Relaxed surfaces of ZrCu8Cd3 (R3m)

Miller indices refer to the conventional cell with roughly a = 5.0 Å, c = 24.6 Å. A slab's termination, or an adsorbate's site, needn't be the most stable one. Unless it was free, the lattice is the bulk crystal's, which may come from another functional.

A (0001) slab (6 Cd, 16 Cu and 2 Zr atoms), relaxed in RPBE with the first 12 atoms held:
24
Lattice="5.0578 0 0 -2.5289 4.3802 0 0 0 30.0923" pbc="T T F"
Cd 0 0 6.279
Cu 0 2.92 6.795
Cd 2.529 1.46 7.271
Cu 0 1.469 8.884
Cu -1.257 3.646 8.884
Cu 1.257 3.646 8.884
Zr 2.529 1.46 10.404
Cu 0 0 10.935
Cd 0 2.92 11.473
Cu 1.269 0.732 12.994
Cu 3.789 0.732 12.994
Cu 2.529 2.915 12.994
Cd 0 2.92 14.577
Cu 2.529 1.46 15.095
Cd 0 0 15.614
Cu 2.529 0.009 17.207
Cu 1.272 2.186 17.207
Cu 3.785 2.186 17.207
Zr 0 0 18.732
Cu 0 2.92 19.241
Cd 2.529 1.46 19.924
Cu 0 1.433 21.213
Cu -1.288 3.664 21.213
Cu 1.288 3.664 21.213

A (0001) slab with OH added as an adsorbate (18 Cd, 48 Cu, 1 H, 1 O and 6 Zr atoms), relaxed in RPBE with the first 36 atoms held:
74
Lattice="0 8.7604 0 -7.5868 4.3802 0 0 0 30.0923" pbc="T T F"
Cd 0 0 6.279
Cd -2.529 4.38 6.279
Cd -5.058 8.76 6.279
Cu -5.058 2.92 6.795
Cu 0 2.92 6.795
Cu -2.529 7.3 6.795
Cd -2.529 1.46 7.271
Cd -5.058 5.84 7.271
Cd 0 5.84 7.271
Cu 0 1.469 8.884
Cu -6.314 3.646 8.884
Cu -3.801 3.646 8.884
Cu -1.257 3.646 8.884
Cu -2.529 5.849 8.884
Cu -6.33 8.026 8.884
Cu -3.786 8.026 8.884
Cu -1.272 8.026 8.884
Cu -5.058 10.23 8.884
Zr -2.529 1.46 10.404
Zr -5.058 5.84 10.404
Zr 0 5.84 10.404
Cu 0 0 10.935
Cu -2.529 4.38 10.935
Cu -5.058 8.76 10.935
Cd -5.058 2.92 11.473
Cd 0 2.92 11.473
Cd -2.529 7.3 11.473
Cu -1.269 0.732 12.994
Cu -2.529 2.915 12.994
Cu -6.318 5.113 12.994
Cu -3.797 5.113 12.994
Cu -1.26 5.113 12.994
Cu -5.058 7.296 12.994
Cu 0 7.296 12.994
Cu -6.326 9.493 12.994
Cu -3.789 9.493 12.994
Cd -5.058 2.92 14.58
Cd 0 2.92 14.58
Cd -2.529 7.3 14.58
Cu -2.528 1.459 15.09
Cu -5.058 5.841 15.09
Cu -0.001 5.84 15.09
Cd -0.001 0 15.615
Cd -2.528 4.38 15.615
Cd -5.058 8.759 15.615
Cu -3.789 2.187 17.203
Cu -1.276 2.187 17.197
Cu -5.058 4.384 17.203
Cu -6.314 6.56 17.197
Cu -3.801 6.56 17.197
Cu -1.252 6.568 17.197
Cu -7.583 8.771 17.197
Cu -2.533 8.771 17.197
Cu -6.326 10.948 17.203
Zr -7.577 4.374 18.75
Zr -2.539 4.374 18.75
Zr -5.058 8.771 18.75
Cu 0 2.919 19.219
Cu -2.529 7.3 19.219
Cu -5.058 2.919 19.263
Cd -5.058 5.812 19.905
Cd -7.563 10.233 19.905
Cd -2.553 10.233 19.905
Cu -0.03 1.448 21.194
Cu -1.259 3.681 21.194
Cu -2.499 5.828 21.194
Cu -6.297 8.009 21.194
Cu -3.818 8.009 21.194
Cu -1.27 8.061 21.194
Cu -3.719 3.692 21.271
Cu -5.058 10.134 21.271
Cu -6.397 12.453 21.271
O -5.058 2.919 22.637
H -5.058 2.92 23.605

A (0001) slab with OH added as an adsorbate (18 Cd, 48 Cu, 1 H, 1 O and 6 Zr atoms), relaxed in RPBE with the first 36 atoms held:
74
Lattice="0 8.7604 0 -7.5868 4.3802 0 0 0 30.0923" pbc="T T F"
Cd 0 0 6.279
Cd -2.529 4.38 6.279
Cd -5.058 8.76 6.279
Cu -5.058 2.92 6.795
Cu 0 2.92 6.795
Cu -2.529 7.3 6.795
Cd -2.529 1.46 7.271
Cd -5.058 5.84 7.271
Cd 0 5.84 7.271
Cu 0 1.469 8.884
Cu -6.314 3.646 8.884
Cu -3.801 3.646 8.884
Cu -1.257 3.646 8.884
Cu -2.529 5.849 8.884
Cu -6.33 8.026 8.884
Cu -3.786 8.026 8.884
Cu -1.272 8.026 8.884
Cu -5.058 10.23 8.884
Zr -2.529 1.46 10.404
Zr -5.058 5.84 10.404
Zr 0 5.84 10.404
Cu 0 0 10.935
Cu -2.529 4.38 10.935
Cu -5.058 8.76 10.935
Cd -5.058 2.92 11.473
Cd 0 2.92 11.473
Cd -2.529 7.3 11.473
Cu -1.269 0.732 12.994
Cu -2.529 2.915 12.994
Cu -6.318 5.113 12.994
Cu -3.797 5.113 12.994
Cu -1.26 5.113 12.994
Cu -5.058 7.296 12.994
Cu 0 7.296 12.994
Cu -6.326 9.493 12.994
Cu -3.789 9.493 12.994
Cd -5.056 2.919 14.582
Cd 0 2.923 14.582
Cd -2.531 7.299 14.582
Cu -2.547 1.471 15.097
Cu 0 5.819 15.097
Cu -5.04 5.851 15.097
Cd 0 0 15.583
Cd -2.529 4.38 15.612
Cd -5.058 8.76 15.612
Cu -1.273 2.19 17.189
Cu -5.054 4.388 17.189
Cu -6.314 6.57 17.189
Cu -1.26 6.563 17.189
Cu -2.533 8.768 17.189
Cu -6.327 10.943 17.189
Cu -3.787 2.187 17.255
Cu 0 4.387 17.255
Cu -3.8 6.567 17.255
Zr 0 0 18.666
Zr -2.529 4.38 18.726
Zr -5.058 8.76 18.726
Cu 0 2.84 19.264
Cu -5.127 2.96 19.264
Cu -2.459 7.341 19.264
Cd -2.5 1.444 19.896
Cd -5.087 5.824 19.897
Cd 0 5.874 19.897
Cu -3.74 3.636 21.189
Cu -1.279 3.703 21.189
Cu -2.568 5.802 21.189
Cu -3.847 8.016 21.189
Cu -6.308 8.083 21.189
Cu -5.019 10.182 21.189
Cu -0.001 1.512 21.311
Cu -6.277 3.624 21.312
Cu -1.309 8.005 21.311
O -0.001 0.001 22.697
H -0.005 0.004 23.667

A (0001) slab with O2H added as an adsorbate (18 Cd, 48 Cu, 1 H, 2 O and 6 Zr atoms), relaxed in RPBE with the first 36 atoms held:
75
Lattice="0 8.7604 0 -7.5868 4.3802 0 0 0 30.0923" pbc="T T F"
Cd 0 0 6.279
Cd -2.529 4.38 6.279
Cd -5.058 8.76 6.279
Cu -5.058 2.92 6.795
Cu 0 2.92 6.795
Cu -2.529 7.3 6.795
Cd -2.529 1.46 7.271
Cd -5.058 5.84 7.271
Cd 0 5.84 7.271
Cu 0 1.469 8.884
Cu -6.314 3.646 8.884
Cu -3.801 3.646 8.884
Cu -1.257 3.646 8.884
Cu -2.529 5.849 8.884
Cu -6.33 8.026 8.884
Cu -3.786 8.026 8.884
Cu -1.272 8.026 8.884
Cu -5.058 10.23 8.884
Zr -2.529 1.46 10.404
Zr -5.058 5.84 10.404
Zr 0 5.84 10.404
Cu 0 0 10.935
Cu -2.529 4.38 10.935
Cu -5.058 8.76 10.935
Cd -5.058 2.92 11.473
Cd 0 2.92 11.473
Cd -2.529 7.3 11.473
Cu -1.269 0.732 12.994
Cu -2.529 2.915 12.994
Cu -6.318 5.113 12.994
Cu -3.797 5.113 12.994
Cu -1.26 5.113 12.994
Cu -5.058 7.296 12.994
Cu 0 7.296 12.994
Cu -6.326 9.493 12.994
Cu -3.789 9.493 12.994
Cd -5.058 2.92 14.581
Cd 0 2.92 14.58
Cd -2.529 7.3 14.58
Cu -2.531 1.461 15.092
Cu -5.058 5.839 15.091
Cu -7.585 10.221 15.092
Cd -0.001 0 15.612
Cd -2.528 4.38 15.612
Cd -5.058 8.759 15.612
Cu -3.79 2.187 17.208
Cu -1.277 2.188 17.196
Cu -5.058 4.384 17.205
Cu -6.315 6.56 17.196
Cu -3.801 6.56 17.196
Cu -1.252 6.569 17.196
Cu -7.582 8.771 17.196
Cu -2.533 8.771 17.196
Cu -6.326 10.948 17.208
Zr -7.579 4.376 18.747
Zr -2.537 4.376 18.747
Zr -5.058 8.769 18.747
Cu -7.586 7.299 19.218
Cu -2.53 7.299 19.218
Cu -5.058 2.925 19.268
Cd -2.554 1.474 19.898
Cd -5.058 5.809 19.907
Cd -7.562 10.234 19.898
Cu -0.031 1.449 21.192
Cu -1.254 3.686 21.19
Cu -2.498 5.829 21.192
Cu -6.294 8.011 21.19
Cu -3.821 8.011 21.19
Cu -1.275 8.066 21.19
Cu -3.707 3.689 21.273
Cu -5.058 10.138 21.269
Cu -6.408 12.449 21.273
O -5.058 11.679 22.584
O -5.058 11.479 24.134
H -5.058 3.657 24.405

A (0001) slab with O2H added as an adsorbate (18 Cd, 48 Cu, 1 H, 2 O and 6 Zr atoms), relaxed in RPBE with the first 36 atoms held:
75
Lattice="0 8.7604 0 -7.5868 4.3802 0 0 0 30.0923" pbc="T T F"
Cd 0 0 6.279
Cd -2.529 4.38 6.279
Cd -5.058 8.76 6.279
Cu -5.058 2.92 6.795
Cu 0 2.92 6.795
Cu -2.529 7.3 6.795
Cd -2.529 1.46 7.271
Cd -5.058 5.84 7.271
Cd 0 5.84 7.271
Cu 0 1.469 8.884
Cu -6.314 3.646 8.884
Cu -3.801 3.646 8.884
Cu -1.257 3.646 8.884
Cu -2.529 5.849 8.884
Cu -6.33 8.026 8.884
Cu -3.786 8.026 8.884
Cu -1.272 8.026 8.884
Cu -5.058 10.23 8.884
Zr -2.529 1.46 10.404
Zr -5.058 5.84 10.404
Zr 0 5.84 10.404
Cu 0 0 10.935
Cu -2.529 4.38 10.935
Cu -5.058 8.76 10.935
Cd -5.058 2.92 11.473
Cd 0 2.92 11.473
Cd -2.529 7.3 11.473
Cu -1.269 0.732 12.994
Cu -2.529 2.915 12.994
Cu -6.318 5.113 12.994
Cu -3.797 5.113 12.994
Cu -1.26 5.113 12.994
Cu -5.058 7.296 12.994
Cu 0 7.296 12.994
Cu -6.326 9.493 12.994
Cu -3.789 9.493 12.994
Cd -5.057 2.921 14.581
Cd 0 2.921 14.58
Cd -2.528 7.301 14.58
Cu -2.532 1.463 15.091
Cu -5.058 5.841 15.088
Cu 0 5.842 15.089
Cd 0 0.002 15.611
Cd -2.526 4.382 15.614
Cd -5.057 8.761 15.614
Cu -3.788 2.189 17.214
Cu -1.274 2.189 17.195
Cu -5.055 4.386 17.204
Cu -6.311 6.561 17.197
Cu -3.801 6.562 17.195
Cu -1.249 6.569 17.199
Cu -7.582 8.775 17.197
Cu -2.531 8.772 17.195
Cu -6.323 10.949 17.205
Zr -7.565 4.372 18.741
Zr -2.542 4.382 18.745
Zr -5.063 8.772 18.744
Cu -7.582 7.305 19.216
Cu -2.532 7.297 19.216
Cu -5.063 2.93 19.277
Cd -2.542 1.471 19.872
Cd -5.058 5.81 19.93
Cd -7.56 10.24 19.924
Cu -0.042 1.465 21.184
Cu -1.256 3.692 21.184
Cu -2.52 5.816 21.19
Cu -6.295 8.039 21.189
Cu -3.825 8.011 21.185
Cu -1.291 8.067 21.184
Cu -3.717 3.644 21.292
Cu -5.021 10.166 21.285
Cu -6.421 12.461 21.258
O -4.507 2.607 22.864
O -5.741 3.403 23.32
H -6.214 11.47 23.822

A (0001) slab with O2H added as an adsorbate (18 Cd, 48 Cu, 1 H, 2 O and 6 Zr atoms), relaxed in RPBE with the first 36 atoms held:
75
Lattice="0 8.7604 0 -7.5868 4.3802 0 0 0 30.0923" pbc="T T F"
Cd 0 0 6.279
Cd -2.529 4.38 6.279
Cd -5.058 8.76 6.279
Cu -5.058 2.92 6.795
Cu 0 2.92 6.795
Cu -2.529 7.3 6.795
Cd -2.529 1.46 7.271
Cd -5.058 5.84 7.271
Cd 0 5.84 7.271
Cu 0 1.469 8.884
Cu -6.314 3.646 8.884
Cu -3.801 3.646 8.884
Cu -1.257 3.646 8.884
Cu -2.529 5.849 8.884
Cu -6.33 8.026 8.884
Cu -3.786 8.026 8.884
Cu -1.272 8.026 8.884
Cu -5.058 10.23 8.884
Zr -2.529 1.46 10.404
Zr -5.058 5.84 10.404
Zr 0 5.84 10.404
Cu 0 0 10.935
Cu -2.529 4.38 10.935
Cu -5.058 8.76 10.935
Cd -5.058 2.92 11.473
Cd 0 2.92 11.473
Cd -2.529 7.3 11.473
Cu -1.269 0.732 12.994
Cu -2.529 2.915 12.994
Cu -6.318 5.113 12.994
Cu -3.797 5.113 12.994
Cu -1.26 5.113 12.994
Cu -5.058 7.296 12.994
Cu 0 7.296 12.994
Cu -6.326 9.493 12.994
Cu -3.789 9.493 12.994
Cd -5.058 2.923 14.585
Cd -7.586 7.3 14.584
Cd -2.527 7.298 14.584
Cu -2.518 1.466 15.091
Cu -5.055 5.82 15.097
Cu -0.014 5.852 15.096
Cd -7.584 4.38 15.613
Cd -2.527 4.381 15.613
Cd -5.057 8.76 15.591
Cu -3.782 2.191 17.189
Cu -1.267 2.188 17.225
Cu -6.31 6.564 17.192
Cu -3.796 6.562 17.194
Cu -7.585 8.773 17.192
Cu -2.523 8.768 17.187
Cu -6.33 10.951 17.194
Cu -5.056 4.387 17.257
Cu -1.256 6.566 17.254
Zr -2.527 4.385 18.729
Zr -5.058 8.761 18.696
Zr -7.582 13.135 18.729
Cu -7.543 7.325 19.244
Cu -2.595 7.346 19.263
Cu -5.051 11.596 19.267
Cd -5.053 5.877 19.914
Cd -7.549 10.204 19.918
Cd -2.537 10.215 19.871
Cu -0.027 1.414 21.179
Cu -1.317 3.648 21.179
Cu -6.329 3.686 21.194
Cu -3.774 3.706 21.189
Cu -2.501 5.818 21.193
Cu -1.209 8.021 21.189
Cu -6.354 8.005 21.275
Cu -3.764 8.052 21.308
Cu -5.017 10.237 21.318
O -4.5 9.079 22.913
O -5.807 8.407 23.371
H -5.442 7.642 23.859

A (0001) slab (18 Cd, 48 Cu and 6 Zr atoms), relaxed in RPBE with the first 36 atoms held:
72
Lattice="0 8.7604 0 -7.5868 4.3802 0 0 0 30.0923" pbc="T T F"
Cd 0 0 6.279
Cd -2.529 4.38 6.279
Cd -5.058 8.76 6.279
Cu -5.058 2.92 6.795
Cu 0 2.92 6.795
Cu -2.529 7.3 6.795
Cd -2.529 1.46 7.271
Cd -5.058 5.84 7.271
Cd 0 5.84 7.271
Cu 0 1.469 8.884
Cu -6.314 3.646 8.884
Cu -3.801 3.646 8.884
Cu -1.257 3.646 8.884
Cu -2.529 5.849 8.884
Cu -6.33 8.026 8.884
Cu -3.786 8.026 8.884
Cu -1.272 8.026 8.884
Cu -5.058 10.23 8.884
Zr -2.529 1.46 10.404
Zr -5.058 5.84 10.404
Zr 0 5.84 10.404
Cu 0 0 10.935
Cu -2.529 4.38 10.935
Cu -5.058 8.76 10.935
Cd -5.058 2.92 11.473
Cd 0 2.92 11.473
Cd -2.529 7.3 11.473
Cu -1.269 0.732 12.994
Cu -2.529 2.915 12.994
Cu -6.318 5.113 12.994
Cu -3.797 5.113 12.994
Cu -1.26 5.113 12.994
Cu -5.058 7.296 12.994
Cu 0 7.296 12.994
Cu -6.326 9.493 12.994
Cu -3.789 9.493 12.994
Cd -5.058 2.92 14.579
Cd 0 2.92 14.58
Cd -2.529 7.3 14.58
Cu -2.529 1.46 15.092
Cu -5.058 5.84 15.092
Cu 0 5.84 15.092
Cd 0 0 15.612
Cd -2.529 4.38 15.612
Cd -5.058 8.76 15.612
Cu -3.785 2.185 17.203
Cu -1.272 2.185 17.202
Cu -5.058 4.39 17.203
Cu 0 4.389 17.202
Cu -6.314 6.565 17.202
Cu -3.802 6.565 17.202
Cu -1.256 6.565 17.202
Cu -2.529 8.769 17.202
Cu -6.331 10.945 17.203
Zr -0.001 0 18.738
Zr -2.528 4.38 18.738
Zr -5.058 8.759 18.738
Cu -5.058 2.919 19.237
Cu 0 2.92 19.235
Cu -2.529 7.3 19.235
Cd -2.531 1.461 19.911
Cd -5.058 5.837 19.912
Cd -7.585 10.221 19.911
Cu 0 1.433 21.208
Cu -6.345 3.663 21.208
Cu -3.771 3.663 21.208
Cu -1.288 3.663 21.208
Cu -2.529 5.813 21.208
Cu -6.299 8.044 21.208
Cu -3.816 8.044 21.208
Cu -1.241 8.043 21.208
Cu -5.058 10.194 21.208

A (0001) slab with H added as an adsorbate (18 Cd, 48 Cu, 1 H and 6 Zr atoms), relaxed in RPBE with the first 36 atoms held:
73
Lattice="0 8.7604 0 -7.5868 4.3802 0 0 0 30.0923" pbc="T T F"
Cd 0 0 6.279
Cd -2.529 4.38 6.279
Cd -5.058 8.76 6.279
Cu -5.058 2.92 6.795
Cu 0 2.92 6.795
Cu -2.529 7.3 6.795
Cd -2.529 1.46 7.271
Cd -5.058 5.84 7.271
Cd 0 5.84 7.271
Cu 0 1.469 8.884
Cu -6.314 3.646 8.884
Cu -3.801 3.646 8.884
Cu -1.257 3.646 8.884
Cu -2.529 5.849 8.884
Cu -6.33 8.026 8.884
Cu -3.786 8.026 8.884
Cu -1.272 8.026 8.884
Cu -5.058 10.23 8.884
Zr -2.529 1.46 10.404
Zr -5.058 5.84 10.404
Zr 0 5.84 10.404
Cu 0 0 10.935
Cu -2.529 4.38 10.935
Cu -5.058 8.76 10.935
Cd -5.058 2.92 11.473
Cd 0 2.92 11.473
Cd -2.529 7.3 11.473
Cu -1.269 0.732 12.994
Cu -2.529 2.915 12.994
Cu -6.318 5.113 12.994
Cu -3.797 5.113 12.994
Cu -1.26 5.113 12.994
Cu -5.058 7.296 12.994
Cu 0 7.296 12.994
Cu -6.326 9.493 12.994
Cu -3.789 9.493 12.994
Cd -5.058 2.92 14.585
Cd 0 2.92 14.579
Cd -2.529 7.3 14.585
Cu -5.049 5.835 15.09
Cu 0 5.85 15.09
Cu -2.537 10.216 15.09
Cd -2.53 4.381 15.616
Cd -5.057 8.761 15.617
Cd 0 8.759 15.617
Cu -1.274 2.185 17.187
Cu -5.057 4.39 17.21
Cu 0 4.391 17.187
Cu -6.313 6.565 17.187
Cu -3.801 6.564 17.21
Cu -1.255 6.567 17.21
Cu -2.53 8.77 17.21
Cu -6.331 10.947 17.21
Cu -3.785 10.944 17.21
Zr 0 0.017 18.753
Zr -2.514 4.372 18.752
Zr -5.073 8.752 18.753
Cu -5.058 2.92 19.242
Cu 0 2.92 19.213
Cu -2.529 7.3 19.242
Cd -2.517 1.467 19.922
Cd -5.07 5.847 19.923
Cd 0 5.826 19.922
Cu -6.345 3.686 21.202
Cu -3.751 3.652 21.202
Cu -2.51 5.803 21.202
Cu -3.836 8.032 21.202
Cu -1.241 8.066 21.202
Cu -5.077 10.183 21.202
Cu 0 1.466 21.302
Cu -1.259 3.647 21.302
Cu -6.327 8.027 21.302
H 0 2.92 22.324

A (0001) slab with H added as an adsorbate (18 Cd, 48 Cu, 1 H and 6 Zr atoms), relaxed in RPBE with the first 36 atoms held:
73
Lattice="0 8.7604 0 -7.5868 4.3802 0 0 0 30.0923" pbc="T T F"
Cd 0 0 6.279
Cd -2.529 4.38 6.279
Cd -5.058 8.76 6.279
Cu -5.058 2.92 6.795
Cu 0 2.92 6.795
Cu -2.529 7.3 6.795
Cd -2.529 1.46 7.271
Cd -5.058 5.84 7.271
Cd 0 5.84 7.271
Cu 0 1.469 8.884
Cu -6.314 3.646 8.884
Cu -3.801 3.646 8.884
Cu -1.257 3.646 8.884
Cu -2.529 5.849 8.884
Cu -6.33 8.026 8.884
Cu -3.786 8.026 8.884
Cu -1.272 8.026 8.884
Cu -5.058 10.23 8.884
Zr -2.529 1.46 10.404
Zr -5.058 5.84 10.404
Zr 0 5.84 10.404
Cu 0 0 10.935
Cu -2.529 4.38 10.935
Cu -5.058 8.76 10.935
Cd -5.058 2.92 11.473
Cd 0 2.92 11.473
Cd -2.529 7.3 11.473
Cu -1.269 0.732 12.994
Cu -2.529 2.915 12.994
Cu -6.318 5.113 12.994
Cu -3.797 5.113 12.994
Cu -1.26 5.113 12.994
Cu -5.058 7.296 12.994
Cu 0 7.296 12.994
Cu -6.326 9.493 12.994
Cu -3.789 9.493 12.994
Cd -5.055 2.919 14.587
Cd 0 2.923 14.587
Cd -2.532 7.299 14.587
Cu -2.549 1.472 15.101
Cu 0 5.817 15.101
Cu -5.038 5.852 15.101
Cd 0 0 15.582
Cd -2.529 4.38 15.608
Cd -5.058 8.76 15.608
Cu -1.274 2.191 17.195
Cu -5.052 4.388 17.195
Cu -6.313 6.571 17.195
Cu -1.261 6.562 17.195
Cu -2.534 8.768 17.195
Cu -6.326 10.942 17.195
Cu -3.786 2.186 17.264
Cu 0 4.388 17.264
Cu -3.8 6.566 17.264
Zr 0 0 18.667
Zr -2.529 4.38 18.738
Zr -5.058 8.76 18.738
Cu 0 2.848 19.272
Cu -5.121 2.956 19.272
Cu -2.466 7.337 19.272
Cd -2.519 1.454 19.892
Cd -5.068 5.835 19.892
Cd 0 5.851 19.892
Cu -3.771 3.667 21.203
Cu -1.29 3.661 21.203
Cu -2.525 5.813 21.203
Cu -6.297 8.041 21.203
Cu -3.815 8.047 21.203
Cu -5.061 10.193 21.203
Cu 0 1.436 21.295
Cu -6.343 3.662 21.295
Cu -1.244 8.042 21.295
H 0 0 22.306

A (0001) slab with H added as an adsorbate (18 Cd, 48 Cu, 1 H and 6 Zr atoms), relaxed in RPBE with the first 36 atoms held:
73
Lattice="0 8.7604 0 -7.5868 4.3802 0 0 0 30.0923" pbc="T T F"
Cu 0 1.432 6.37
Cu -6.346 3.664 6.37
Cu -3.769 3.664 6.37
Cu -1.288 3.664 6.37
Cu -2.529 5.813 6.37
Cu -6.298 8.044 6.37
Cu -3.817 8.044 6.37
Cu -1.241 8.044 6.37
Cu -5.058 10.193 6.37
Cd -2.529 1.46 7.659
Cd -5.058 5.84 7.659
Cd 0 5.84 7.659
Cu -5.058 2.92 8.341
Cu 0 2.92 8.341
Cu -2.529 7.3 8.341
Zr 0 0 8.848
Zr -2.529 4.38 8.848
Zr -5.058 8.76 8.848
Cu -3.788 2.187 10.376
Cu -1.27 2.187 10.376
Cu -5.058 4.387 10.376
Cu 0 4.387 10.376
Cu -6.317 6.567 10.376
Cu -3.799 6.567 10.376
Cu -1.259 6.567 10.376
Cu -2.529 8.767 10.376
Cu -6.328 10.947 10.376
Cd 0 0 11.964
Cd -2.529 4.38 11.964
Cd -5.058 8.76 11.964
Cu -2.529 1.46 12.492
Cu -5.058 5.84 12.492
Cu 0 5.84 12.492
Cd -5.058 2.92 12.994
Cd 0 2.92 12.994
Cd -2.529 7.3 12.994
Cu -1.262 0.733 14.579
Cu -2.525 2.921 14.579
Cu -6.319 5.113 14.585
Cu -3.791 5.111 14.593
Cu -1.261 5.112 14.585
Cu -5.053 7.299 14.581
Cu -6.321 9.495 14.58
Cu -3.789 9.493 14.58
Cu -7.586 11.682 14.593
Cd -0.004 2.918 16.103
Cd -2.532 7.297 16.106
Cd -5.063 11.681 16.106
Cu -5.045 8.768 16.634
Cu -0.003 0.02 16.654
Cu -2.512 4.368 16.656
Zr -2.533 10.219 17.145
Zr -0.001 5.823 17.162
Zr -5.075 5.85 17.162
Cu -6.344 8.019 18.646
Cu -0.006 1.474 18.747
Cu -3.8 3.62 18.668
Cu -2.531 5.846 18.685
Cu -3.815 8.018 18.714
Cu -1.294 8.04 18.666
Cu -5.08 10.209 18.713
Cu -6.32 12.407 18.686
Cu -1.256 3.638 18.751
Cd -5.038 5.807 20.247
Cd -0.019 5.875 20.248
Cd -2.558 10.204 20.295
Cu -2.544 7.301 20.774
Cu -5.067 11.666 20.775
Cu -7.495 7.349 20.869
Cd -2.54 4.364 21.271
Cd -5.018 8.788 21.347
Cd -0.021 8.758 21.272
H -6.659 7.795 22.166

A (0001) slab with CO added as an adsorbate (1 C, 18 Cd, 48 Cu, 1 O and 6 Zr atoms), relaxed in RPBE with the first 36 atoms held:
74
Lattice="0 8.7604 0 -7.5868 4.3802 0 0 0 30.0923" pbc="T T F"
Cd 0 0 6.279
Cd -2.529 4.38 6.279
Cd -5.058 8.76 6.279
Cu -5.058 2.92 6.795
Cu 0 2.92 6.795
Cu -2.529 7.3 6.795
Cd -2.529 1.46 7.271
Cd -5.058 5.84 7.271
Cd 0 5.84 7.271
Cu 0 1.469 8.884
Cu -6.314 3.646 8.884
Cu -3.801 3.646 8.884
Cu -1.257 3.646 8.884
Cu -2.529 5.849 8.884
Cu -6.33 8.026 8.884
Cu -3.786 8.026 8.884
Cu -1.272 8.026 8.884
Cu -5.058 10.23 8.884
Zr -2.529 1.46 10.404
Zr -5.058 5.84 10.404
Zr 0 5.84 10.404
Cu 0 0 10.935
Cu -2.529 4.38 10.935
Cu -5.058 8.76 10.935
Cd -5.058 2.92 11.473
Cd 0 2.92 11.473
Cd -2.529 7.3 11.473
Cu -1.269 0.732 12.994
Cu -2.529 2.915 12.994
Cu -6.318 5.113 12.994
Cu -3.797 5.113 12.994
Cu -1.26 5.113 12.994
Cu -5.058 7.296 12.994
Cu 0 7.296 12.994
Cu -6.326 9.493 12.994
Cu -3.789 9.493 12.994
Cd -5.058 2.92 14.584
Cd -7.583 7.299 14.584
Cd -2.533 7.299 14.584
Cu -2.521 1.46 15.089
Cu -5.058 5.829 15.099
Cu -0.008 5.84 15.089
Cd -2.528 4.38 15.613
Cd -5.058 8.759 15.613
Cd -0.001 8.76 15.613
Cu -3.786 2.19 17.187
Cu -1.275 2.186 17.206
Cu -5.058 4.386 17.238
Cu 0 4.392 17.199
Cu -6.315 6.565 17.201
Cu -3.801 6.565 17.201
Cu -1.254 6.566 17.206
Cu -2.529 8.772 17.199
Cu -6.33 10.95 17.187
Zr -7.58 4.383 18.742
Zr -2.536 4.383 18.742
Zr -5.058 8.79 18.749
Cu -0.002 2.931 19.229
Cu -2.527 7.311 19.229
Cu -5.058 11.62 19.255
Cd -2.547 1.47 19.907
Cd -5.058 5.849 19.899
Cd -7.568 10.231 19.907
Cu -0.003 1.455 21.199
Cu -6.352 3.701 21.197
Cu -3.764 3.701 21.197
Cu -1.285 3.683 21.198
Cu -2.525 5.835 21.199
Cu -6.297 8.055 21.196
Cu -3.818 8.055 21.196
Cu -1.244 8.063 21.198
Cu -5.058 10.229 21.376
C -5.058 10.585 23.199
O -5.058 10.723 24.347

A (0001) slab with CO added as an adsorbate (1 C, 18 Cd, 48 Cu, 1 O and 6 Zr atoms), relaxed in RPBE with the first 36 atoms held:
74
Lattice="0 8.7604 0 -7.5868 4.3802 0 0 0 30.0923" pbc="T T F"
Cd 0 0 6.279
Cd -2.529 4.38 6.279
Cd -5.058 8.76 6.279
Cu -5.058 2.92 6.795
Cu 0 2.92 6.795
Cu -2.529 7.3 6.795
Cd -2.529 1.46 7.271
Cd -5.058 5.84 7.271
Cd 0 5.84 7.271
Cu 0 1.469 8.884
Cu -6.314 3.646 8.884
Cu -3.801 3.646 8.884
Cu -1.257 3.646 8.884
Cu -2.529 5.849 8.884
Cu -6.33 8.026 8.884
Cu -3.786 8.026 8.884
Cu -1.272 8.026 8.884
Cu -5.058 10.23 8.884
Zr -2.529 1.46 10.404
Zr -5.058 5.84 10.404
Zr 0 5.84 10.404
Cu 0 0 10.935
Cu -2.529 4.38 10.935
Cu -5.058 8.76 10.935
Cd -5.058 2.92 11.473
Cd 0 2.92 11.473
Cd -2.529 7.3 11.473
Cu -1.269 0.732 12.994
Cu -2.529 2.915 12.994
Cu -6.318 5.113 12.994
Cu -3.797 5.113 12.994
Cu -1.26 5.113 12.994
Cu -5.058 7.296 12.994
Cu 0 7.296 12.994
Cu -6.326 9.493 12.994
Cu -3.789 9.493 12.994
Cd -5.058 2.92 14.577
Cd 0 2.92 14.581
Cd -2.529 7.3 14.581
Cu -2.516 1.453 15.09
Cu -0.013 5.833 15.09
Cu -5.058 5.855 15.09
Cd 0 0 15.614
Cd -2.529 4.38 15.614
Cd -5.058 8.76 15.614
Cu -3.783 2.184 17.18
Cu -1.269 2.181 17.211
Cu -5.058 4.392 17.18
Cu -0.006 4.389 17.211
Cu -6.312 6.571 17.211
Cu -3.804 6.571 17.211
Cu -1.26 6.561 17.211
Cu -2.523 8.769 17.211
Cu -6.333 10.945 17.18
Zr -7.569 4.37 18.749
Zr -2.547 4.37 18.749
Zr -5.058 8.781 18.749
Cu -5.058 2.92 19.203
Cu 0 2.92 19.244
Cu -2.529 7.3 19.244
Cd -2.543 1.468 19.922
Cd -5.058 5.825 19.922
Cd -7.573 10.228 19.922
Cu -1.3 3.656 21.208
Cu -7.574 5.807 21.208
Cu -2.541 5.807 21.208
Cu -1.229 8.036 21.208
Cu -6.3 8.058 21.208
Cu -3.816 8.058 21.208
Cu -6.331 3.655 21.311
Cu -3.784 3.655 21.311
Cu -5.058 10.21 21.311
C -5.058 2.92 22.774
O -5.058 2.92 23.951
